Relaxed structures from a DFT study of Al on Si's site at the double Shockley stacking fault (6,2) on (0001) in SiC (P63mc); 4H polytype

They can include metastable forms, forms that only their symmetry keeps from distorting, and reference structures, such as a clean host or a free molecule. Many lattices were held, and may come from another functional. Learned potentials proposed many of the starting structures, and made any amorphous part.

A periodic cell with the fault and a point defect at one site (1 Al, 144 C and 143 Si atoms, charge -1), relaxed in r2SCAN:
288
Lattice="9.2277 -5.3276 0 0 10.6552 0 -1.538 0.8879 30.1994" pbc="T T T"
Si 4.614 -2.664 0.005
Si 7.69 -2.665 0.006
Si 0 -0.001 0.005
Si 3.076 -0.001 0.005
Si 6.152 -0.001 0.005
Si 1.538 2.663 0.005
Si 4.614 2.664 0.005
Si 7.69 2.663 0.006
Si 0 5.327 0.006
Si 3.076 5.328 0.006
Si 6.152 5.327 0.006
Si 1.538 7.991 0.005
C 4.615 -2.665 1.895
C 7.691 -2.665 1.895
C 0.001 -0.001 1.895
C 3.077 -0.001 1.895
C 6.153 -0.001 1.895
C 1.539 2.663 1.895
C 4.615 2.663 1.895
C 7.691 2.663 1.895
C 0.001 5.327 1.895
C 3.077 5.327 1.895
C 6.153 5.327 1.895
C 1.539 7.99 1.895
Si 7.691 -4.441 2.525
Si 3.077 -1.777 2.524
Si 6.153 -1.777 2.525
Si 1.539 0.887 2.524
Si 4.615 0.887 2.524
Si 7.691 0.887 2.525
Si 0.001 3.551 2.525
Si 3.077 3.551 2.525
Si 6.153 3.551 2.525
Si 1.539 6.215 2.525
Si 4.615 6.215 2.525
Si 0.001 8.878 2.525
C 7.692 -4.441 4.418
C 3.078 -1.777 4.418
C 6.154 -1.777 4.418
C 1.54 0.887 4.418
C 4.616 0.887 4.418
C 7.692 0.887 4.418
C 0.002 3.551 4.418
C 3.078 3.551 4.418
C 6.154 3.55 4.418
C 1.54 6.214 4.418
C 4.616 6.214 4.418
C 0.002 8.878 4.418
Si 4.616 -2.665 5.043
Si 7.691 -2.665 5.043
Si 0.002 -0.001 5.043
Si 3.078 -0.001 5.042
Si 6.154 -0.001 5.043
Si 1.54 2.663 5.043
Si 4.616 2.663 5.043
Si 7.691 2.663 5.043
Si 0.002 5.327 5.043
Si 3.078 5.327 5.043
Si 6.153 5.326 5.043
Si 1.54 7.99 5.043
C 4.615 -2.664 6.928
C 7.691 -2.664 6.928
C 0.001 -0.001 6.928
C 3.077 -0.001 6.927
C 6.153 -0.001 6.928
C 1.539 2.663 6.928
C 4.615 2.663 6.928
C 7.691 2.663 6.928
C 0.001 5.327 6.928
C 3.077 5.327 6.928
C 6.153 5.327 6.928
C 1.539 7.991 6.928
Si 6.153 -3.552 7.562
Si 1.539 -0.888 7.561
Si 4.615 -0.889 7.562
Si 7.691 -0.889 7.562
Si 0.001 1.775 7.562
Si 3.077 1.775 7.562
Si 6.153 1.775 7.562
Si 1.539 4.439 7.562
Si 4.615 4.439 7.562
Si 7.691 4.439 7.562
Si 0.001 7.103 7.562
Si 3.077 7.103 7.562
C 6.153 -3.552 9.451
C 1.539 -0.888 9.451
C 4.615 -0.888 9.452
C 7.691 -0.888 9.451
C 0.001 1.775 9.451
C 3.077 1.775 9.451
C 6.153 1.776 9.451
C 1.539 4.439 9.452
C 4.615 4.439 9.451
C 7.691 4.439 9.452
C 0.001 7.103 9.451
C 3.077 7.103 9.451
Si 4.615 -2.664 10.081
Si 7.691 -2.664 10.08
Si 0.002 0 10.081
Si 3.077 0 10.081
Si 6.153 0 10.081
Si 1.539 2.663 10.081
Si 4.615 2.663 10.08
Si 7.691 2.663 10.081
Si 0.001 5.327 10.081
Si 3.077 5.327 10.081
Si 6.153 5.327 10.081
Si 1.539 7.991 10.08
C 4.615 -2.664 11.963
C 7.692 -2.664 11.961
C 0.001 0 11.963
C 3.077 0 11.963
C 6.153 0 11.963
C 1.539 2.663 11.963
C 4.614 2.663 11.961
C 7.691 2.664 11.963
C 0.001 5.327 11.963
C 3.077 5.327 11.963
C 6.153 5.327 11.963
C 1.539 7.992 11.961
Si 7.691 -4.44 12.596
Si 3.077 -1.776 12.596
Si 6.154 -1.777 12.595
Si 1.539 0.888 12.597
Si 4.614 0.888 12.596
Si 7.691 0.888 12.597
Si 0.001 3.551 12.596
Si 3.077 3.551 12.596
Si 6.151 3.551 12.595
Si 1.539 6.217 12.595
Si 4.615 6.215 12.597
Si 0.002 8.879 12.596
C 7.691 -4.44 14.476
C 3.077 -1.776 14.476
C 6.156 -1.778 14.473
C 1.539 0.887 14.478
C 4.614 0.887 14.476
C 7.691 0.888 14.478
C 6.149 3.549 14.473
C 0.002 3.551 14.476
C 3.076 3.551 14.476
C 1.539 6.219 14.473
C 4.615 6.215 14.478
C 0.001 8.88 14.476
Si 6.154 -3.553 15.111
Si 1.539 -0.887 15.115
Si 4.619 -0.89 15.107
Si 7.692 -0.889 15.111
Si 0.002 1.775 15.115
Si 3.076 1.775 15.115
Si 6.151 1.775 15.111
Si 1.539 4.444 15.106
Si 4.613 4.438 15.111
Si 7.687 4.437 15.106
Si 0.001 7.105 15.111
Si 3.077 7.105 15.111
C 6.155 -3.554 16.992
C 1.539 -0.887 16.993
C 4.623 -0.893 16.978
C 7.694 -0.889 16.992
C 0.002 1.775 16.992
C 3.075 1.775 16.993
C 6.15 1.773 16.992
C 1.538 4.449 16.978
C 4.611 4.439 16.992
C 7.681 4.435 16.978
C 0 7.107 16.992
C 3.077 7.106 16.992
Si 4.619 -2.664 17.624
Si 7.695 -2.667 17.626
Si 3.087 -0.006 17.633
Si 6.154 -0.004 17.624
Si 1.538 2.676 17.632
Si 4.609 2.661 17.626
Si 7.686 2.664 17.624
Si 0.003 5.331 17.624
Si 3.074 5.33 17.624
Si 6.151 5.324 17.624
Si 1.539 7.997 17.626
Si -0.01 10.649 17.632
C 7.694 -2.666 19.509
C 3.146 -0.041 19.479
C 6.166 -0.003 19.509
C 1.538 2.746 19.478
C 4.61 2.661 19.509
C 7.679 2.653 19.509
C -0.004 5.342 19.509
C 3.08 5.342 19.509
C 6.137 5.324 19.509
C 1.538 7.996 19.509
C 4.624 7.981 19.509
C -0.071 10.615 19.478
Si 3.088 -1.768 20.123
Si 6.158 -1.779 20.13
Al 1.537 0.888 20.133
Si 4.612 0.874 20.124
Si 7.69 0.888 20.131
Si 6.145 3.549 20.13
Si 0.013 3.558 20.123
Si 3.062 3.558 20.123
Si 1.538 6.223 20.13
Si 4.613 6.216 20.131
Si 7.691 6.201 20.123
Si -0.012 8.888 20.123
C 7.689 -4.439 22.022
C 3.074 -1.775 22.022
C 6.151 -1.776 22.023
C 4.612 0.888 22.022
C 7.689 0.889 22.023
C -0.001 3.552 22.022
C 3.074 3.551 22.022
C 6.15 3.552 22.023
C 1.537 6.217 22.022
C 4.613 6.216 22.023
C -0.001 8.881 22.022
C 1.537 0.888 22.112
Si 6.154 -3.553 22.647
Si 4.61 -0.886 22.647
Si 7.692 -0.889 22.647
Si 6.147 1.775 22.647
Si 1.537 4.437 22.647
Si 4.61 4.438 22.646
Si 7.691 4.441 22.647
Si -0.001 7.108 22.646
Si 3.075 7.108 22.647
Si 1.537 -0.875 22.657
Si 0.009 1.771 22.657
Si 3.064 1.77 22.658
C 6.149 -3.551 24.548
C 4.612 -0.887 24.549
C 7.688 -0.887 24.548
C 6.152 1.777 24.548
C 1.537 4.439 24.549
C 4.613 4.441 24.548
C 7.689 4.441 24.549
C -0.002 7.103 24.547
C 3.075 7.103 24.548
C -0.01 1.782 24.562
C 3.084 1.781 24.562
C 1.537 9.757 24.561
Si 7.688 -4.438 25.169
Si 6.15 -1.775 25.165
Si 1.537 0.888 25.161
Si 4.614 0.89 25.169
Si 7.689 0.888 25.165
Si -0.003 3.552 25.169
Si 3.077 3.552 25.169
Si 6.152 3.553 25.165
Si 1.537 6.215 25.165
Si 4.613 6.216 25.165
Si 0 8.878 25.169
Si 3.074 8.878 25.169
C 3.077 -1.777 27.063
C 6.151 -1.776 27.059
C 1.537 0.888 27.06
C 4.615 0.887 27.063
C 7.689 0.888 27.059
C -0.001 3.554 27.063
C 3.075 3.554 27.063
C 6.15 3.552 27.059
C 1.537 6.216 27.059
C 4.613 6.216 27.059
C 7.687 6.215 27.063
C -0.003 8.878 27.063
Si 4.614 -2.664 27.687
Si 7.689 -2.664 27.687
Si -0.001 0 27.686
Si 3.075 0 27.686
Si 6.152 -0.001 27.687
Si 1.537 2.664 27.686
Si 4.613 2.664 27.687
Si 7.688 2.664 27.687
Si -0.001 5.329 27.687
Si 3.075 5.329 27.687
Si 6.15 5.327 27.687
Si 1.537 7.992 27.687
C 4.615 -2.665 29.585
C 7.69 -2.664 29.584
C 0 -0.001 29.584
C 3.076 -0.001 29.584
C 6.153 -0.001 29.585
C 1.538 2.663 29.584
C 4.614 2.663 29.584
C 7.689 2.663 29.585
C 0 5.328 29.584
C 3.076 5.328 29.585
C 6.151 5.327 29.585
C 1.538 7.991 29.584

A periodic cell with the fault and a point defect at one site (1 Al, 144 C and 143 Si atoms, charge -1), relaxed in r2SCAN:
288
Lattice="9.2277 -5.3276 0 0 10.6552 0 -1.538 0.8879 30.1994" pbc="T T T"
Si 4.618 -2.664 0.011
Si 7.695 -2.667 0.013
Si 3.087 -0.006 0.021
Si 6.154 -0.004 0.011
Si 1.539 2.676 0.021
Si 4.609 2.661 0.013
Si 7.686 2.664 0.011
Si 0.003 5.331 0.011
Si 3.074 5.331 0.011
Si 6.151 5.324 0.011
Si 9.218 5.322 0.021
Si 1.538 7.997 0.013
C 7.695 -2.667 1.895
C 3.147 -0.041 1.866
C 6.168 -0.004 1.894
C 1.539 2.745 1.866
C 4.61 2.661 1.895
C 7.68 2.653 1.894
C -0.004 5.342 1.894
C 3.081 5.342 1.894
C 6.138 5.324 1.894
C 1.539 7.996 1.895
C 4.625 7.98 1.894
C -0.069 10.614 1.866
Si 3.09 -1.767 2.515
Si 6.159 -1.78 2.521
Al 1.539 0.888 2.528
Si 4.614 0.872 2.515
Si 7.691 0.888 2.522
Si 6.147 3.548 2.521
Si 0.015 3.559 2.515
Si 3.063 3.559 2.515
Si 1.539 6.222 2.521
Si 4.615 6.215 2.522
Si 7.692 6.2 2.515
Si -0.012 8.888 2.515
C 3.079 -1.775 4.418
C 6.154 -1.777 4.419
C 4.614 0.885 4.418
C 7.691 0.888 4.42
C 0.003 3.552 4.418
C 3.075 3.552 4.418
C 6.152 3.551 4.418
C 1.539 6.216 4.419
C 4.615 6.215 4.42
C 7.691 6.213 4.418
C -0.001 8.881 4.418
C 1.539 0.888 4.508
Si 4.613 -2.662 5.037
Si 7.694 -2.666 5.033
Si 0.012 0.006 5.048
Si 3.066 0.006 5.048
Si 6.15 0 5.037
Si 1.539 2.651 5.048
Si 4.611 2.661 5.033
Si 7.692 2.666 5.037
Si 0.002 5.325 5.037
Si 3.076 5.325 5.037
Si 6.155 5.328 5.037
Si 1.539 7.996 5.033
C 4.616 -2.664 6.932
C 7.691 -2.664 6.93
C 3.085 -0.005 6.946
C 6.153 -0.001 6.932
C 1.538 2.674 6.946
C 4.613 2.664 6.93
C 7.688 2.664 6.932
C 0.001 5.33 6.932
C 3.075 5.33 6.932
C 6.151 5.327 6.932
C 1.538 7.993 6.93
C -0.009 10.65 6.946
Si 6.153 -3.552 7.556
Si 1.538 -0.886 7.559
Si 4.616 -0.889 7.562
Si 7.691 -0.888 7.555
Si 0.002 1.775 7.559
Si 3.075 1.775 7.559
Si 6.151 1.775 7.555
Si 1.538 4.443 7.562
Si 4.613 4.44 7.555
Si 7.687 4.439 7.562
Si 0 7.105 7.555
Si 3.076 7.105 7.555
C 6.152 -3.552 9.456
C 1.538 -0.888 9.459
C 4.617 -0.889 9.461
C 7.691 -0.887 9.455
C -0.001 1.777 9.459
C 3.076 1.777 9.459
C 6.151 1.776 9.455
C 1.538 4.444 9.46
C 4.613 4.44 9.455
C 7.686 4.438 9.46
C -0.001 7.105 9.455
C 3.076 7.105 9.456
Si 4.615 -2.664 10.076
Si 7.69 -2.663 10.075
Si -0.001 0 10.076
Si 3.077 0 10.076
Si 6.153 0 10.076
Si 1.538 2.665 10.076
Si 4.613 2.664 10.076
Si 7.689 2.664 10.076
Si 0 5.329 10.076
Si 3.076 5.329 10.076
Si 6.151 5.328 10.076
Si 1.538 7.992 10.075
C 4.614 -2.664 11.968
C 7.689 -2.663 11.968
C 0 0 11.968
C 3.076 0 11.968
C 6.152 0.001 11.968
C 1.538 2.665 11.968
C 4.614 2.665 11.968
C 7.689 2.664 11.968
C -0.001 5.329 11.968
C 3.077 5.329 11.968
C 6.151 5.328 11.968
C 1.538 7.992 11.967
Si 7.69 -4.439 12.591
Si 3.076 -1.776 12.591
Si 6.152 -1.775 12.591
Si 1.538 0.888 12.591
Si 4.614 0.889 12.591
Si 7.69 0.889 12.592
Si 0 3.552 12.591
Si 3.076 3.552 12.591
Si 6.152 3.552 12.591
Si 1.538 6.216 12.591
Si 4.614 6.216 12.592
Si 0 8.879 12.591
C 7.69 -4.439 14.481
C 3.076 -1.776 14.482
C 6.152 -1.775 14.482
C 1.538 0.888 14.481
C 4.614 0.889 14.481
C 7.69 0.888 14.482
C 0 3.552 14.481
C 3.076 3.552 14.481
C 6.152 3.552 14.482
C 1.538 6.216 14.481
C 4.614 6.216 14.482
C 0 8.88 14.481
Si 6.152 -3.551 15.106
Si 1.538 -0.888 15.106
Si 4.614 -0.887 15.106
Si 7.69 -0.887 15.106
Si 0 1.776 15.106
Si 3.076 1.776 15.106
Si 6.152 1.776 15.106
Si 1.538 4.44 15.106
Si 4.614 4.44 15.106
Si 7.69 4.44 15.106
Si 0 7.104 15.106
Si 3.076 7.104 15.106
C 6.152 -3.551 16.995
C 1.538 -0.888 16.994
C 4.614 -0.887 16.994
C 7.69 -0.887 16.994
C 0 1.776 16.994
C 3.076 1.776 16.994
C 6.152 1.776 16.995
C 1.538 4.44 16.994
C 4.614 4.44 16.995
C 7.69 4.44 16.994
C 0 7.104 16.994
C 3.076 7.104 16.995
Si 4.614 -2.663 17.621
Si 7.69 -2.663 17.621
Si 0 0 17.621
Si 3.076 0 17.621
Si 6.152 0.001 17.621
Si 1.538 2.664 17.621
Si 4.614 2.664 17.621
Si 7.69 2.664 17.621
Si 0 5.328 17.621
Si 3.076 5.328 17.621
Si 6.152 5.328 17.621
Si 1.538 7.992 17.621
C 4.614 -2.663 19.507
C 7.69 -2.663 19.507
C 0 0.001 19.507
C 3.075 0.001 19.507
C 6.151 0.001 19.507
C 1.538 2.665 19.507
C 4.614 2.665 19.507
C 7.689 2.665 19.507
C 0 5.328 19.507
C 3.076 5.328 19.507
C 6.152 5.329 19.507
C 1.538 7.992 19.507
Si 7.689 -4.439 20.135
Si 3.075 -1.775 20.135
Si 6.152 -1.775 20.135
Si 1.537 0.889 20.135
Si 4.613 0.889 20.135
Si 7.69 0.889 20.135
Si 0 3.553 20.135
Si 3.075 3.553 20.135
Si 6.151 3.553 20.135
Si 1.537 6.216 20.135
Si 4.614 6.217 20.135
Si 0 8.88 20.135
C 7.689 -4.439 22.019
C 3.075 -1.774 22.018
C 6.151 -1.775 22.018
C 1.537 0.889 22.019
C 4.613 0.889 22.018
C 7.689 0.889 22.018
C -0.001 3.553 22.018
C 3.075 3.553 22.018
C 6.151 3.553 22.018
C 1.537 6.216 22.018
C 4.613 6.217 22.018
C -0.001 8.88 22.018
Si 6.151 -3.551 22.655
Si 1.537 -0.887 22.654
Si 4.613 -0.887 22.654
Si 7.689 -0.887 22.654
Si -0.001 1.777 22.655
Si 3.075 1.777 22.654
Si 6.151 1.777 22.653
Si 1.537 4.441 22.654
Si 4.613 4.441 22.654
Si 7.689 4.441 22.654
Si -0.001 7.105 22.654
Si 3.075 7.105 22.653
C 6.152 -3.551 24.542
C 1.538 -0.887 24.542
C 4.614 -0.887 24.541
C 7.689 -0.887 24.542
C 0 1.777 24.543
C 3.075 1.777 24.542
C 6.151 1.777 24.539
C 1.537 4.44 24.542
C 4.613 4.44 24.541
C 7.689 4.441 24.542
C -0.001 7.105 24.541
C 3.075 7.104 24.539
Si 7.69 -4.439 25.175
Si 3.076 -1.776 25.172
Si 6.152 -1.775 25.174
Si 1.538 0.889 25.175
Si 4.614 0.889 25.172
Si 7.689 0.889 25.172
Si 0 3.552 25.175
Si 3.075 3.552 25.174
Si 6.151 3.552 25.172
Si 1.538 6.217 25.172
Si 4.613 6.217 25.172
Si 0 8.88 25.174
C 7.689 -4.44 27.054
C 3.077 -1.777 27.05
C 6.153 -1.776 27.054
C 1.539 0.888 27.054
C 4.616 0.888 27.05
C 7.689 0.89 27.05
C 0 3.553 27.054
C 3.075 3.552 27.054
C 6.151 3.55 27.05
C 1.539 6.218 27.05
C 4.612 6.216 27.05
C 0 8.881 27.054
Si 4.615 -2.664 27.692
Si 7.691 -2.664 27.697
Si 0 0.001 27.697
Si 3.08 -0.002 27.689
Si 6.153 0 27.692
Si 1.537 2.664 27.697
Si 4.613 2.663 27.692
Si 7.689 2.666 27.692
Si 0 5.332 27.689
Si 3.075 5.328 27.692
Si 6.149 5.326 27.689
Si 1.539 7.993 27.692
C 7.692 -2.665 29.581
C 0.001 0.002 29.581
C 3.085 -0.005 29.566
C 6.156 0 29.579
C 1.537 2.663 29.581
C 4.612 2.661 29.579
C 7.689 2.667 29.579
C 0.001 5.338 29.566
C 3.073 5.327 29.579
C 6.144 5.323 29.566
C 1.54 7.995 29.579
C 4.617 7.989 29.579

A periodic cell with the fault and a point defect at one site (1 Al, 144 C and 143 Si atoms, charge -1), relaxed in r2SCAN:
288
Lattice="9.2277 -5.3276 0 0 10.6552 0 -1.538 0.8879 30.1994" pbc="T T T"
Si 4.62 -2.667 0.002
Al 0.001 0 -0.003
Si 6.153 0 0.006
Si 4.61 2.661 0.002
Si 0.001 5.333 0.002
Si 3.077 5.328 0.006
C 4.616 -2.664 1.895
C 7.691 -2.664 1.894
C 3.077 0 1.894
C 6.153 0 1.897
C 1.539 2.663 1.894
C 4.614 2.663 1.895
C 7.691 2.664 1.894
C 0.001 5.328 1.895
C 3.077 5.327 1.897
C 6.153 5.328 1.894
C 1.539 7.992 1.894
C 0.001 0 1.979
Si 7.702 -4.446 2.528
Si 3.075 -1.775 2.519
Si 6.156 -1.778 2.52
Si 1.528 0.881 2.529
Si 4.612 0.886 2.52
Si 7.691 0.891 2.52
Si 0.001 3.549 2.519
Si 3.074 3.55 2.52
Si 6.155 3.553 2.519
Si 1.539 6.219 2.52
Si 4.618 6.214 2.52
Si 0.001 8.892 2.529
C 7.682 -4.434 4.433
C 3.076 -1.775 4.421
C 6.152 -1.775 4.42
C 1.547 0.893 4.433
C 4.616 0.889 4.42
C 7.691 0.887 4.42
C 0.001 3.551 4.421
C 3.078 3.553 4.42
C 6.154 3.552 4.421
C 1.539 6.215 4.42
C 4.613 6.216 4.42
C 0.001 8.87 4.433
Si 4.613 -2.663 5.037
Si 7.688 -2.664 5.041
Si 0 0 5.033
Si 3.077 0.002 5.042
Si 6.152 0 5.037
Si 1.541 2.664 5.041
Si 4.616 2.665 5.037
Si 7.692 2.662 5.042
Si 0.001 5.327 5.037
Si 3.076 5.328 5.037
Si 6.152 5.33 5.041
Si 1.538 7.99 5.041
C 4.614 -2.663 6.931
C 7.69 -2.661 6.934
C 0 0.001 6.932
C 3.078 0 6.935
C 6.152 0.001 6.931
C 1.538 2.667 6.935
C 4.613 2.664 6.931
C 7.688 2.663 6.935
C 0 5.329 6.931
C 3.076 5.328 6.931
C 6.15 5.327 6.934
C 1.54 7.991 6.935
Si 6.152 -3.551 7.558
Si 1.538 -0.887 7.558
Si 4.615 -0.888 7.559
Si 7.69 -0.886 7.559
Si 0 1.776 7.558
Si 3.076 1.777 7.558
Si 6.151 1.776 7.559
Si 1.538 4.441 7.559
Si 4.613 4.44 7.559
Si 7.69 4.44 7.558
Si 0 7.104 7.558
Si 3.077 7.104 7.559
C 6.152 -3.551 9.456
C 1.538 -0.887 9.456
C 4.614 -0.887 9.456
C 7.69 -0.886 9.456
C 0 1.777 9.456
C 3.076 1.777 9.456
C 6.151 1.777 9.456
C 1.538 4.441 9.456
C 4.613 4.44 9.456
C 7.689 4.441 9.456
C 0 7.104 9.456
C 3.076 7.104 9.456
Si 4.614 -2.663 10.077
Si 7.69 -2.663 10.076
Si 0 0.001 10.076
Si 3.076 0.001 10.076
Si 6.152 0.001 10.077
Si 1.538 2.665 10.076
Si 4.613 2.665 10.077
Si 7.69 2.665 10.076
Si 0 5.329 10.077
Si 3.076 5.328 10.077
Si 6.152 5.328 10.076
Si 1.538 7.992 10.076
C 4.614 -2.663 11.967
C 7.69 -2.663 11.966
C 0 0.001 11.967
C 3.076 0.001 11.966
C 6.152 0.001 11.967
C 1.538 2.665 11.967
C 4.614 2.665 11.967
C 7.69 2.664 11.967
C 0 5.328 11.967
C 3.076 5.328 11.967
C 6.152 5.328 11.966
C 1.538 7.992 11.967
Si 7.69 -4.439 12.591
Si 3.076 -1.775 12.592
Si 6.152 -1.775 12.592
Si 1.538 0.889 12.592
Si 4.614 0.889 12.592
Si 7.69 0.889 12.592
Si 0 3.552 12.592
Si 3.076 3.553 12.592
Si 6.152 3.553 12.592
Si 1.538 6.216 12.592
Si 4.614 6.216 12.592
Si 0 8.88 12.592
C 7.69 -4.439 14.48
C 3.076 -1.775 14.48
C 6.152 -1.775 14.48
C 1.538 0.889 14.48
C 4.614 0.889 14.48
C 7.69 0.888 14.481
C 0 3.552 14.48
C 3.076 3.552 14.481
C 6.152 3.552 14.48
C 1.538 6.216 14.48
C 4.614 6.216 14.481
C 0 8.88 14.48
Si 6.152 -3.551 15.107
Si 1.538 -0.887 15.107
Si 4.614 -0.887 15.107
Si 7.69 -0.887 15.107
Si 0 1.776 15.107
Si 3.076 1.776 15.107
Si 6.152 1.776 15.107
Si 1.538 4.44 15.107
Si 4.614 4.44 15.107
Si 7.69 4.44 15.107
Si 0 7.104 15.107
Si 3.076 7.104 15.107
C 6.152 -3.551 16.993
C 1.538 -0.887 16.993
C 4.614 -0.887 16.993
C 7.69 -0.888 16.993
C 0.001 1.776 16.993
C 3.077 1.776 16.993
C 6.153 1.776 16.993
C 1.539 4.44 16.993
C 4.615 4.44 16.993
C 7.69 4.44 16.993
C 0.001 7.104 16.993
C 3.077 7.104 16.993
Si 4.614 -2.663 17.622
Si 7.69 -2.663 17.622
Si 0 0.001 17.622
Si 3.076 0 17.621
Si 6.152 0 17.622
Si 1.538 2.664 17.622
Si 4.615 2.664 17.622
Si 7.69 2.664 17.622
Si 0.001 5.328 17.622
Si 3.077 5.328 17.622
Si 6.153 5.328 17.622
Si 1.538 7.992 17.622
C 4.614 -2.663 19.506
C 7.69 -2.663 19.506
C 0 0.001 19.506
C 3.076 0.001 19.505
C 6.152 0 19.506
C 1.538 2.665 19.506
C 4.614 2.664 19.506
C 7.69 2.664 19.506
C 0 5.328 19.505
C 3.077 5.328 19.506
C 6.152 5.328 19.506
C 1.538 7.992 19.505
Si 7.69 -4.439 20.137
Si 3.076 -1.775 20.135
Si 6.152 -1.775 20.136
Si 1.538 0.889 20.136
Si 4.614 0.889 20.136
Si 7.69 0.888 20.136
Si 0 3.552 20.136
Si 3.076 3.553 20.136
Si 6.152 3.552 20.137
Si 1.538 6.216 20.135
Si 4.614 6.217 20.136
Si 0 8.88 20.136
C 7.689 -4.439 22.018
C 3.075 -1.775 22.016
C 6.151 -1.775 22.018
C 1.537 0.889 22.017
C 4.614 0.889 22.016
C 7.69 0.888 22.016
C 0 3.552 22.018
C 3.076 3.553 22.016
C 6.152 3.552 22.018
C 1.538 6.216 22.016
C 4.614 6.217 22.018
C -0.001 8.88 22.018
Si 6.152 -3.551 22.657
Si 1.537 -0.887 22.655
Si 4.613 -0.887 22.654
Si 7.689 -0.887 22.655
Si -0.001 1.776 22.657
Si 3.076 1.777 22.654
Si 6.152 1.776 22.654
Si 1.538 4.441 22.654
Si 4.614 4.441 22.655
Si 7.69 4.441 22.657
Si -0.001 7.104 22.654
Si 3.075 7.105 22.654
C 6.152 -3.551 24.543
C 1.537 -0.887 24.541
C 4.612 -0.887 24.539
C 7.69 -0.888 24.541
C 0 1.776 24.543
C 3.077 1.778 24.539
C 6.152 1.775 24.539
C 1.54 4.441 24.539
C 4.614 4.441 24.541
C 7.69 4.441 24.543
C 0 7.102 24.539
C 3.075 7.105 24.539
Si 7.69 -4.439 25.185
Si 3.075 -1.775 25.174
Si 6.15 -1.775 25.173
Si 1.539 0.89 25.173
Si 4.614 0.889 25.173
Si 7.69 0.887 25.174
Si 0.002 3.553 25.173
Si 3.077 3.553 25.174
Si 6.153 3.55 25.173
Si 1.538 6.216 25.173
Si 4.613 6.218 25.173
Si 0 8.878 25.173
C 6.148 -1.773 27.047
C 1.543 0.89 27.047
C 6.152 3.547 27.047
C 0.005 3.555 27.047
C 4.61 6.218 27.047
C 0.001 8.875 27.047
C 7.69 -4.439 27.064
C 3.076 -1.775 27.055
C 4.614 0.888 27.052
C 7.69 0.887 27.055
C 3.077 3.553 27.055
C 1.539 6.216 27.052
Si 4.616 -2.665 27.69
Si 7.69 -2.651 27.701
Si 0.011 -0.006 27.701
Si 3.077 0.001 27.693
Si 6.151 0 27.693
Si 1.537 2.663 27.69
Si 4.615 2.663 27.693
Si 7.69 2.666 27.69
Si 0.002 5.328 27.693
Si 3.076 5.329 27.693
Si 6.142 5.322 27.701
Si 1.538 7.991 27.693
C 7.691 -2.577 29.55
C 6.078 5.284 29.55
C 4.618 -2.666 29.58
C 0.076 -0.043 29.55
C 3.092 -0.002 29.583
C 6.147 0.014 29.583
C 1.536 2.662 29.58
C 4.605 2.651 29.583
C 7.691 2.668 29.58
C 0.007 5.342 29.583
C 3.061 5.325 29.583
C 1.548 7.979 29.583
Si 6.165 -1.77 30.195
Si 1.538 0.874 30.195
Si -0.011 3.558 30.195
Si 6.141 3.559 30.195
Si 4.616 6.202 30.195
Si 0.012 8.887 30.195
